Relaxed surfaces of Ta3Al2C (P4132)

Miller indices refer to the conventional cell with roughly a = 7.1 Å. A slab's termination, or an adsorbate's site, needn't be the most stable one. Unless it was free, the lattice is the bulk crystal's, which may come from another functional.

A (110) slab with Al20Ta16 beyond the crystal's formula (Al44C12Ta52), relaxed in r2SCAN:
108
Lattice="12.226 0 0 4.0753 11.5268 0 0 0 27.3781" pbc="T T F"
Al 0.303 0.649 7.574
Al 14.98 7.996 7.574
Al 2.771 0.363 8.168
Al 4.311 2.354 8.236
Al 10.971 6.291 8.236
Al 12.512 8.282 8.168
Ta 4.822 9.594 8.448
Ta 14.536 10.578 8.448
Ta 5.638 0.068 9.196
Al 8.347 1.125 9.24
Ta 1.441 2.79 9.207
Ta 13.842 5.856 9.207
Al 6.935 7.52 9.24
Ta 9.645 8.577 9.196
Al 10.935 1.781 9.261
Al 4.348 6.864 9.261
Al 3.884 4.298 9.867
Al 11.398 4.347 9.867
Al 7.326 10.049 9.917
Al 12.032 10.123 9.917
Ta 0.849 0.139 10.371
Ta 6.21 2.601 10.386
Ta 9.073 6.044 10.386
Ta 14.434 8.506 10.371
Ta 3.538 1.394 10.801
Ta 11.745 7.251 10.801
Ta 9.022 3.13 11.148
Ta 6.26 5.515 11.148
C 5.591 0.691 11.212
C 1.512 2.129 11.207
C 13.77 6.516 11.207
C 9.691 7.954 11.212
Ta 4.981 8.879 11.221
Ta 14.377 11.293 11.221
Ta 1.528 4.323 11.662
Ta 9.679 10.086 11.684
Ta 11.701 2.221 12.036
Ta 3.582 6.424 12.036
Ta 7.637 0.684 12.065
Ta 7.645 7.961 12.065
C 9.652 1.491 12.424
Al 4.354 3.691 12.405
Al 10.929 4.955 12.405
C 5.631 7.154 12.424
Al 12.502 9.487 12.461
Al 6.856 10.685 12.461
Al 6.853 3.288 13.093
Al 8.43 5.357 13.093
Al 15.012 9.051 13.111
Al 4.346 11.121 13.111
Ta 4.967 0.938 13.314
Ta 2.184 1.928 13.295
Ta 13.098 6.717 13.295
Ta 10.316 7.707 13.314
Ta 9.68 2.945 14.08
Ta 5.603 5.7 14.08
Ta 5.601 8.654 14.073
Ta 13.757 11.518 14.073
Al 12.513 3.937 14.249
Al 2.77 4.708 14.249
Al 8.446 9.681 14.305
Al 10.912 10.491 14.305
Al 12.086 1.436 14.923
Al 3.197 7.209 14.923
C 3.592 1.409 14.96
Al 7.29 1.462 14.965
Al 7.992 7.183 14.965
C 11.69 7.236 14.96
Ta 4.974 3.084 15.343
Ta 10.309 5.561 15.343
Ta 13.11 8.878 15.313
Ta 6.248 11.294 15.313
Ta 7.641 4.323 15.708
Ta 3.566 10.086 15.705
Ta 4.938 0.257 16.235
Ta 2.186 2.588 16.154
C 9.707 3.609 16.177
C 5.575 5.036 16.177
Ta 13.096 6.057 16.154
Ta 10.344 8.388 16.235
C 5.576 9.362 16.165
C 13.782 10.809 16.165
Ta 9.735 1.456 16.576
Ta 5.547 7.189 16.576
Ta 11.802 3.573 16.996
Ta 3.481 5.072 16.996
Ta 7.581 9.305 17.001
Ta 11.777 10.867 17.001
Al 0.307 0.768 17.463
Al 6.876 2.093 17.508
Al 8.407 6.552 17.508
Al 14.976 7.877 17.463
Al 2.822 0.289 18.142
Al 4.302 2.509 18.116
Al 10.981 6.136 18.116
Al 12.461 8.356 18.142
Ta 9.109 3.899 18.176
Ta 6.173 4.746 18.176
Ta 5.004 9.61 18.182
Ta 14.353 10.561 18.182
Ta 1.573 2.976 18.927
Ta 13.709 5.669 18.927
Al 8.567 1.048 19.14
Al 6.716 7.597 19.14
Al 10.958 1.837 19.212
Al 4.324 6.808 19.212
Al 11.512 4.257 19.8
Al 3.77 4.388 19.8

A (110) slab with Al20Ta16 beyond the crystal's formula (Al44C12Ta52), relaxed in r2SCAN:
108
Lattice="9.9825 0 0 0 14.1174 0 0 0 27.3781" pbc="T T F"
Al 6.858 4.946 7.567
Al 0.625 7.41 7.574
Al 2.51 5.794 8.169
Al 4.971 6.561 8.167
Al 2.555 12.905 8.25
Al 4.935 13.571 8.246
Ta 7.98 7.315 8.437
Ta 9.468 5.062 8.456
Ta 2.853 1.417 9.202
Al 0.027 2.146 9.244
Ta 4.707 3.822 9.209
Ta 2.78 8.535 9.2
Al 7.459 10.213 9.227
Ta 4.635 10.938 9.192
Al 7.521 3.104 9.266
Al 9.947 9.259 9.255
Al 5.681 1.27 9.898
Al 1.826 3.984 9.894
Al 5.658 8.371 9.889
Al 1.807 11.087 9.893
Ta 6.684 5.657 10.362
Ta 0.81 6.701 10.372
Ta 6.584 12.663 10.408
Ta 0.895 13.808 10.405
Ta 3.743 6.174 10.761
Ta 3.744 13.239 10.843
Ta 9.156 11.462 11.147
C 2.504 0.904 11.223
Ta 8.307 0.891 11.162
C 5.005 4.428 11.206
Ta 9.204 4.386 11.221
C 2.489 7.928 11.195
Ta 8.269 7.955 11.198
C 4.978 11.451 11.214
Ta 3.745 2.651 11.673
Ta 3.742 9.707 11.668
Ta 6.636 3.189 12.045
Ta 0.852 9.17 12.03
Ta 0.855 2.099 12.073
Ta 6.633 10.25 12.06
Al 5.701 0.509 12.436
C 8.729 2.609 12.427
Al 1.803 4.783 12.439
Al 5.686 7.574 12.433
C 8.739 9.738 12.406
Al 1.781 11.84 12.429
Al 7.5 5.78 13.103
Al 9.979 6.57 13.107
Al 7.494 12.843 13.101
Al 9.964 13.628 13.099
Ta 2.898 0.315 13.315
Ta 4.589 4.978 13.298
Ta 2.881 7.392 13.293
Ta 4.599 12.021 13.312
Ta 7.872 1.431 14.085
Ta 9.581 3.846 14.08
Ta 7.889 8.508 14.063
Ta 9.591 10.92 14.066
Al 4.988 2.254 14.271
Al 2.509 3.043 14.275
Al 4.973 9.313 14.28
Al 2.502 10.098 14.277
Al 0.695 1.249 14.945
Al 6.794 4.04 14.94
Al 0.71 8.314 14.942
Al 6.772 11.1 14.949
C 3.738 6.215 14.952
C 3.748 13.202 14.972
Ta 1.645 5.634 15.333
Ta 5.846 6.724 15.305
Ta 1.642 12.691 15.318
Ta 5.843 13.771 15.348
Ta 8.736 6.173 15.705
Ta 8.733 13.234 15.71
Ta 3.278 0.868 16.18
C 7.48 0.895 16.183
C 0.014 4.396 16.172
Ta 4.213 4.437 16.157
Ta 3.316 7.932 16.216
C 7.495 7.92 16.156
Ta 4.165 11.479 16.231
C 9.97 11.49 16.164
Ta 8.735 9.701 16.535
Ta 8.734 2.649 16.617
Ta 5.802 2.123 17.006
Ta 1.693 3.166 17.016
Ta 5.887 9.133 16.973
Ta 1.592 10.278 16.97
Al 0.667 0.452 17.489
Al 6.817 4.839 17.484
Al 0.689 7.554 17.48
Al 6.798 11.854 17.485
Al 2.53 5.72 18.112
Al 5.018 6.678 18.134
Al 4.956 13.682 18.123
Ta 7.771 0.289 18.178
Ta 9.698 5.002 18.169
Ta 7.845 7.406 18.176
Ta 9.626 12.002 18.187
Al 2.468 12.728 18.152
Ta 2.988 1.508 18.941
Ta 4.477 3.761 18.922
Al 9.926 9.37 19.132
Al 7.546 10.035 19.129
Al 9.962 2.262 19.211
Al 7.501 3.03 19.21
Al 5.616 1.414 19.804
Al 1.867 3.877 19.811

A (110) slab with Al14Ta10 beyond the crystal's formula (Al42C14Ta52), relaxed in r2SCAN:
108
Lattice="12.226 0 0 4.0753 11.5268 0 0 0 27.3781" pbc="T T F"
Al 0.309 0.7 7.532
Al 14.899 7.976 7.553
Al 2.762 0.369 8.151
Al 4.32 2.358 8.238
Al 12.411 8.175 8.213
Ta 4.797 9.593 8.389
Ta 14.543 10.631 8.396
Ta 5.638 0.047 9.198
Al 10.936 1.86 9.23
Ta 1.479 2.839 9.196
Ta 13.9 5.813 9.211
Al 4.349 6.853 9.23
Al 6.932 7.531 9.238
Ta 9.627 8.644 9.193
Al 8.371 1.113 9.252
Al 11.39 4.431 9.783
Al 3.919 4.301 9.875
Al 7.304 10.064 9.923
Al 12.049 10.119 9.892
C 15.774 10.073 10.033
Ta 0.87 0.217 10.392
Ta 6.214 2.601 10.399
Ta 14.384 8.421 10.42
Ta 9.021 6.05 10.459
Ta 11.714 7.16 10.703
Ta 3.559 1.4 10.803
C 5.594 0.686 11.211
C 1.529 2.168 11.205
Ta 9.014 3.138 11.152
Ta 6.278 5.509 11.162
C 13.762 6.454 11.203
C 9.71 7.972 11.177
Ta 4.964 8.871 11.217
Ta 14.381 11.296 11.209
Ta 1.541 4.309 11.663
Ta 9.677 10.087 11.689
Ta 11.7 2.19 12.04
Ta 3.591 6.45 12.038
Ta 7.635 0.675 12.059
Ta 7.643 7.968 12.057
C 9.648 1.487 12.424
Al 4.366 3.695 12.413
Al 10.926 4.937 12.371
C 5.635 7.162 12.436
Al 12.5 9.465 12.433
Al 6.846 10.692 12.451
Al 6.857 3.29 13.095
Al 8.434 5.352 13.104
Al 14.996 9.038 13.147
Al 4.354 11.124 13.145
Ta 4.97 0.946 13.314
Ta 2.187 1.922 13.295
Ta 13.083 6.724 13.267
Ta 10.3 7.683 13.277
Ta 9.685 2.939 14.079
Ta 5.6 5.711 14.102
Ta 5.619 8.659 14.106
Ta 13.75 11.517 14.074
Al 12.502 3.938 14.217
Al 2.772 4.721 14.223
Al 8.45 9.67 14.294
Al 10.916 10.484 14.292
Al 12.081 1.451 14.94
C 11.68 7.246 14.937
C 3.59 1.399 14.96
Al 7.282 1.453 14.958
Al 3.213 7.202 14.952
Al 8.007 7.176 14.995
Ta 10.335 5.552 15.329
Ta 13.116 8.876 15.31
Ta 6.24 11.293 15.33
Ta 4.947 3.083 15.35
Ta 7.647 4.312 15.702
Ta 15.785 10.084 15.701
Ta 4.935 0.234 16.232
Ta 2.199 2.605 16.168
C 9.667 3.611 16.176
C 5.629 5.022 16.181
Ta 13.079 6.063 16.155
Ta 10.341 8.396 16.222
C 5.547 9.343 16.195
C 13.785 10.804 16.164
Ta 9.716 1.444 16.579
Ta 5.646 7.18 16.676
Ta 7.588 9.351 16.933
Ta 11.727 3.582 16.982
Ta 3.566 5.089 16.957
Ta 11.778 10.861 16.982
C 1.541 4.347 17.342
Al 0.298 0.792 17.463
Al 6.862 2.065 17.498
Al 14.967 7.861 17.49
Al 8.329 6.584 17.586
Al 2.81 0.295 18.15
Al 10.901 6.163 18.14
Al 12.459 8.328 18.124
Al 4.312 2.504 18.155
Ta 9.052 3.878 18.182
Ta 6.19 4.682 18.172
Ta 4.944 9.651 18.176
Ta 14.367 10.555 18.181
Ta 1.578 3.003 18.987
Ta 13.656 5.687 18.98
Al 8.559 1.046 19.139
Al 10.954 1.853 19.229
Al 4.453 6.869 19.165
Al 11.463 4.275 19.844
Al 3.809 4.462 19.828

A (110) slab with Al14Ta10 beyond the crystal's formula (Al42C14Ta52), relaxed in r2SCAN:
108
Lattice="9.9825 0 0 0 14.1174 0 0 0 27.3781" pbc="T T F"
Al 6.838 4.928 7.531
Al 0.67 7.433 7.538
Al 2.516 5.788 8.167
Al 4.99 6.571 8.166
Al 4.488 13.57 8.215
Ta 9.459 5.035 8.397
Ta 8.033 7.325 8.394
Ta 2.841 1.487 9.192
Al 0.013 2.152 9.234
Al 7.487 3.066 9.234
Ta 4.66 3.798 9.193
Ta 2.86 8.551 9.194
Al 0.037 9.316 9.239
Al 7.498 10.195 9.235
Ta 4.713 10.886 9.221
Al 5.664 1.23 9.838
Al 1.869 11.157 9.825
Al 1.802 4 9.906
Al 5.701 8.364 9.899
C 8.743 6.18 10.032
Ta 6.639 5.621 10.398
Ta 0.864 6.742 10.399
Ta 6.582 12.651 10.394
Ta 0.886 13.841 10.453
Ta 3.751 6.182 10.758
Ta 3.709 13.189 10.778
C 2.531 0.902 11.202
Ta 8.302 0.88 11.15
C 4.973 4.398 11.197
Ta 9.185 4.377 11.208
C 2.53 7.962 11.195
Ta 8.299 7.978 11.205
C 4.986 11.445 11.224
Ta 9.18 11.477 11.153
Ta 3.74 2.646 11.673
Ta 3.759 9.71 11.683
Ta 6.645 3.196 12.034
Ta 0.852 9.15 12.039
Ta 0.858 2.09 12.063
Ta 6.652 10.267 12.061
Al 5.692 0.501 12.405
C 8.729 2.601 12.432
Al 1.791 4.796 12.428
Al 5.706 7.577 12.432
C 8.753 9.747 12.422
Al 1.791 11.826 12.413
Al 7.491 5.78 13.143
Al 0.006 6.577 13.145
Al 7.501 12.849 13.088
Al 9.978 13.616 13.094
Ta 2.897 0.302 13.293
Ta 4.595 4.988 13.287
Ta 2.883 7.391 13.291
Ta 4.611 12.021 13.307
Ta 7.874 1.433 14.087
Ta 9.586 3.835 14.091
Ta 7.889 8.522 14.085
Ta 9.603 10.919 14.071
Al 4.997 2.247 14.233
Al 2.5 3.043 14.235
Al 4.987 9.325 14.284
Al 2.51 10.091 14.29
Al 0.715 1.246 14.946
C 3.738 6.223 14.947
Al 6.782 4.027 14.951
Al 0.701 8.323 14.973
Al 6.783 11.115 14.965
C 3.761 13.194 14.956
Ta 1.654 5.627 15.344
Ta 5.849 6.733 15.315
Ta 1.66 12.674 15.317
Ta 5.843 13.79 15.339
Ta 8.731 6.177 15.705
Ta 8.75 13.231 15.695
Ta 3.308 0.845 16.173
C 7.521 0.861 16.183
Ta 4.194 4.447 16.171
C 9.964 4.425 16.181
Ta 3.311 7.944 16.228
C 7.522 7.921 16.177
Ta 4.189 11.464 16.226
C 9.977 11.496 16.155
Ta 8.743 2.641 16.62
Ta 8.701 9.752 16.6
Ta 5.878 9.1 16.925
Ta 5.855 2.082 16.979
Ta 1.647 3.202 16.98
Ta 1.591 10.29 16.984
C 3.752 2.643 17.346
Al 0.71 0.459 17.48
Al 6.793 4.824 17.472
Al 0.673 7.594 17.54
Al 6.86 11.784 17.553
Al 2.495 5.757 18.144
Al 5.004 6.671 18.145
Al 2.506 12.746 18.143
Al 5.028 13.625 18.14
Ta 7.851 0.272 18.184
Ta 9.651 5.025 18.186
Ta 7.833 7.336 18.186
Ta 9.704 12.055 18.157
Ta 3.042 1.498 18.984
Ta 4.467 3.789 18.982
Al 9.981 2.253 19.212
Al 7.507 3.035 19.211
Al 9.479 9.371 19.163
Al 5.661 1.39 19.84
Al 1.847 3.896 19.847

A (110) slab with Al8Ta4 beyond the crystal's formula (Al40C16Ta52), relaxed in r2SCAN:
108
Lattice="9.9825 0 0 0 14.1174 0 0 0 27.3781" pbc="T T F"
Al 6.815 4.954 7.527
Al 0.663 7.42 7.534
Al 2.508 5.785 8.166
Al 4.973 6.593 8.167
Ta 9.44 5.031 8.391
Ta 8.022 7.34 8.396
Ta 2.749 1.528 9.246
Al 9.979 2.219 9.198
Al 7.428 3.057 9.216
Ta 4.614 3.821 9.185
Ta 2.871 8.54 9.205
Al 0.056 9.304 9.239
Al 7.491 10.136 9.216
Ta 4.734 10.819 9.267
Al 5.555 1.178 9.737
Al 1.937 11.174 9.754
Al 1.775 4.018 9.914
Al 5.709 8.338 9.931
C 8.731 6.183 10.012
C 8.738 13.232 10.246
Ta 6.619 5.622 10.396
Ta 0.863 6.742 10.403
Ta 0.834 13.807 10.442
Ta 6.655 12.653 10.451
Ta 3.751 13.231 10.666
Ta 3.738 6.182 10.766
Ta 8.227 0.973 11.082
Ta 9.24 11.378 11.107
C 2.516 0.904 11.188
C 4.959 4.398 11.19
Ta 9.166 4.406 11.211
C 2.524 7.959 11.212
Ta 8.303 7.952 11.229
C 4.974 11.448 11.213
Ta 3.723 2.661 11.666
Ta 3.765 9.692 11.7
Ta 0.802 2.069 12.028
Ta 6.624 3.232 12.052
Ta 0.861 9.126 12.073
Ta 6.684 10.278 12.051
Al 5.692 0.523 12.346
C 8.716 2.656 12.445
Al 1.775 4.793 12.431
Al 1.81 11.823 12.364
Al 5.696 7.569 12.451
C 8.752 9.696 12.471
Al 7.484 12.849 13.136
Al 0.014 13.602 13.125
Ta 2.881 0.299 13.239
Al 7.477 5.801 13.155
Al 9.979 6.573 13.166
Ta 4.59 4.978 13.28
Ta 2.878 7.382 13.315
Ta 4.62 12.047 13.277
Ta 7.869 1.442 14.063
Ta 9.582 3.845 14.098
Ta 7.872 8.524 14.139
Ta 9.611 10.894 14.101
Al 4.988 2.25 14.212
Al 2.486 3.023 14.223
Al 2.492 10.092 14.242
Al 5.005 9.339 14.253
Al 0.705 1.254 14.927
Al 6.767 4.03 14.947
C 3.725 6.167 14.933
C 3.76 13.245 14.907
Al 0.701 8.3 15.032
Al 6.801 11.118 15.015
Ta 1.632 5.592 15.326
Ta 5.794 6.755 15.35
Ta 1.692 12.663 15.327
Ta 5.852 13.814 15.305
Ta 8.714 6.162 15.712
Ta 8.756 13.249 15.678
Ta 3.312 0.872 16.149
C 7.515 0.864 16.166
Ta 4.175 4.417 16.167
C 9.95 4.426 16.188
C 7.507 7.919 16.191
C 9.965 11.492 16.165
Ta 3.235 7.85 16.296
Ta 4.249 11.562 16.271
Ta 8.729 2.641 16.612
Ta 8.742 9.71 16.712
Ta 5.826 9.133 16.936
Ta 1.664 10.288 16.928
Ta 5.854 2.082 16.976
Ta 1.627 3.201 16.982
C 3.746 9.708 17.132
Al 0.718 0.486 17.447
C 3.739 2.64 17.366
Al 6.767 4.806 17.465
Al 0.563 7.646 17.641
Al 6.929 11.766 17.624
Ta 7.74 7.295 18.133
Ta 9.725 12.122 18.111
Al 5.048 13.637 18.14
Ta 7.862 0.283 18.173
Ta 9.605 5.002 18.194
Al 2.437 5.766 18.162
Al 4.987 6.604 18.18
Al 2.499 12.805 18.162
Ta 3.031 1.483 18.983
Ta 4.449 3.793 18.987
Al 9.964 2.231 19.211
Al 7.5 3.038 19.212
Al 5.655 1.403 19.844
Al 1.824 3.869 19.851

A (110) slab with Al4Ta6 beyond the crystal's formula (Al24C10Ta36), relaxed in r2SCAN:
70
Lattice="7.0587 0 0 0 9.9825 0 0 0 29.0759" pbc="T T F"
Al 3.929 2.461 7.647
Al 4.894 5.026 7.647
Ta 5.487 7.82 7.658
Ta 3.336 9.649 7.658
Al 5.901 0.672 8.158
Al 2.923 6.815 8.158
Ta 1.507 1.603 8.821
Ta 0.258 5.884 8.821
Ta 0.882 8.735 9.07
Ta 6.191 3.318 9.517
Ta 2.632 4.169 9.517
C 6.135 7.528 9.59
C 2.689 9.941 9.59
Ta 4.412 8.735 10.098
Ta 3.864 1.655 10.444
Ta 4.96 5.832 10.444
C 4.412 3.743 10.729
Al 6.551 0.708 10.763
Al 2.273 6.779 10.763
Al 1.268 2.508 11.456
Al 0.497 4.978 11.456
Ta 6.76 7.857 11.647
Ta 2.063 9.613 11.647
Ta 5.626 2.922 12.416
Ta 3.197 4.565 12.416
Al 4.809 0.008 12.609
Al 4.014 7.479 12.609
Al 3.028 1.803 13.289
Al 5.795 5.684 13.289
C 0.882 8.735 13.308
Ta 0.315 0.854 13.687
Ta 1.45 6.632 13.687
Ta 0.882 3.743 14.083
C 6.176 2.496 14.538
C 2.647 4.991 14.538
Ta 6.176 8.277 14.538
Ta 2.647 9.192 14.538
Ta 4.412 3.743 14.993
Ta 4.979 0.854 15.389
Ta 3.844 6.632 15.389
Al 2.266 1.803 15.787
Al 6.558 5.684 15.787
C 4.412 8.735 15.768
Al 0.485 0.008 16.467
Al 1.28 7.479 16.467
Ta 6.726 2.922 16.66
Ta 2.097 4.565 16.66
Ta 5.592 7.857 17.429
Ta 3.231 9.613 17.429
Al 4.026 2.508 17.62
Al 4.797 4.978 17.62
Al 5.802 0.708 18.313
C 0.882 3.743 18.347
Al 3.021 6.779 18.313
Ta 1.43 1.655 18.632
Ta 0.334 5.832 18.632
Ta 0.882 8.735 18.978
C 6.218 7.528 19.486
C 2.605 9.941 19.486
Ta 6.161 3.318 19.559
Ta 2.662 4.169 19.559
Ta 4.412 8.735 20.006
Ta 3.787 1.603 20.255
Ta 5.036 5.884 20.255
Al 6.452 0.672 20.918
Al 2.371 6.815 20.918
Al 1.365 2.461 21.429
Al 0.4 5.026 21.429
Ta 6.866 7.82 21.418
Ta 1.958 9.649 21.418

A (110) slab with Al8Ta12 beyond the crystal's formula (Al24C8Ta36), relaxed in r2SCAN:
68
Lattice="7.0587 0 0 0 9.9825 0 0 0 29.0759" pbc="T T F"
Al 3.958 2.439 7.67
Al 4.908 5.012 7.698
Ta 3.352 9.649 7.693
Ta 5.551 7.763 7.968
Al 5.9 0.629 8.216
Al 2.958 6.794 8.24
Ta 1.505 1.587 8.814
Ta 0.245 5.878 8.861
Ta 0.906 8.739 9.122
Ta 6.204 3.285 9.53
Ta 2.621 4.163 9.523
C 2.694 9.947 9.617
Ta 4.393 8.742 10.15
Ta 4.968 5.851 10.432
Ta 3.857 1.669 10.464
C 4.423 3.76 10.728
Al 6.54 0.67 10.78
Al 2.24 6.78 10.798
Al 1.253 2.504 11.468
Al 0.473 4.978 11.456
Ta 6.752 7.827 11.579
Ta 2.074 9.618 11.674
Ta 5.622 2.913 12.426
Ta 3.197 4.562 12.412
Al 4.799 0.02 12.636
Al 4.021 7.473 12.614
Al 3.019 1.806 13.295
Al 5.789 5.682 13.288
C 0.835 8.734 13.273
Ta 0.308 0.857 13.704
Ta 1.436 6.639 13.67
Ta 0.878 3.746 14.09
C 6.166 2.493 14.548
C 2.637 4.994 14.528
Ta 6.155 8.289 14.529
Ta 2.625 9.18 14.546
Ta 4.407 3.741 14.985
Ta 4.965 0.848 15.406
Ta 3.837 6.63 15.372
Al 2.259 1.805 15.788
Al 6.548 5.681 15.781
C 4.364 8.736 15.803
Al 1.27 7.467 16.44
Al 0.492 0.014 16.462
Ta 2.093 4.573 16.649
Ta 6.727 2.925 16.664
Ta 5.604 7.852 17.402
Ta 3.223 9.642 17.497
Al 4.003 2.509 17.62
Al 4.782 4.983 17.608
Al 5.77 0.707 18.278
C 0.894 3.727 18.348
Al 3.01 6.817 18.296
Ta 1.439 1.636 18.644
Ta 0.328 5.818 18.612
Ta 0.864 8.727 18.926
Ta 2.675 4.202 19.546
C 6.223 7.522 19.459
Ta 6.15 3.324 19.553
Ta 4.435 8.73 19.954
Ta 3.774 1.609 20.215
Ta 5.035 5.899 20.262
Al 6.488 0.693 20.836
Al 2.371 6.858 20.86
Ta 2.022 9.706 21.107
Al 1.379 2.475 21.378
Al 0.429 5.048 21.406
Ta 6.881 7.821 21.383

A (110) slab with Al16Ta24 beyond the crystal's formula (Al24C4Ta36), relaxed in r2SCAN:
64
Lattice="7.0587 0 0 0 9.9825 0 0 0 29.0759" pbc="T T F"
Al 3.968 2.497 7.766
Al 4.855 4.99 7.766
Ta 5.566 7.72 8.06
Ta 3.258 9.75 8.06
Al 5.861 0.624 8.294
Al 2.962 6.863 8.294
Ta 1.494 1.602 8.885
Ta 0.27 5.884 8.885
Ta 0.882 8.735 9.207
Ta 6.272 3.276 9.542
Ta 2.551 4.211 9.542
Ta 4.412 8.735 10.187
Ta 3.859 1.762 10.468
Ta 4.965 5.725 10.468
Al 6.572 0.689 10.824
Al 2.251 6.797 10.824
Al 1.308 2.516 11.48
Al 0.456 4.971 11.48
Ta 6.742 7.804 11.598
Ta 2.082 9.666 11.598
Ta 5.631 2.92 12.432
Ta 3.193 4.567 12.432
Al 4.788 0.024 12.637
Al 4.035 7.463 12.637
C 0.882 8.735 13.237
Al 3.044 1.828 13.291
Al 5.779 5.658 13.291
Ta 0.325 0.862 13.694
Ta 1.44 6.625 13.694
Ta 0.882 3.743 14.073
C 6.176 2.491 14.538
C 2.647 4.996 14.538
Ta 6.176 8.312 14.538
Ta 2.647 9.158 14.538
Ta 4.412 3.743 15.003
Ta 4.969 0.862 15.382
Ta 3.854 6.625 15.382
Al 2.25 1.828 15.785
Al 6.574 5.658 15.785
C 4.412 8.735 15.839
Al 0.506 0.024 16.439
Al 1.259 7.463 16.439
Ta 6.722 2.92 16.644
Ta 2.101 4.567 16.644
Ta 5.611 7.804 17.478
Ta 3.212 9.666 17.478
Al 3.986 2.516 17.596
Al 4.838 4.971 17.596
Al 5.781 0.689 18.252
Al 3.043 6.797 18.252
Ta 1.435 1.762 18.608
Ta 0.329 5.725 18.608
Ta 0.882 8.735 18.889
Ta 6.081 3.276 19.534
Ta 2.743 4.211 19.534
Ta 4.412 8.735 19.869
Ta 3.8 1.602 20.191
Ta 5.024 5.884 20.191
Al 6.491 0.624 20.782
Al 2.332 6.863 20.782
Ta 6.787 7.72 21.016
Ta 2.036 9.75 21.016
Al 1.326 2.497 21.31
Al 0.439 4.99 21.31
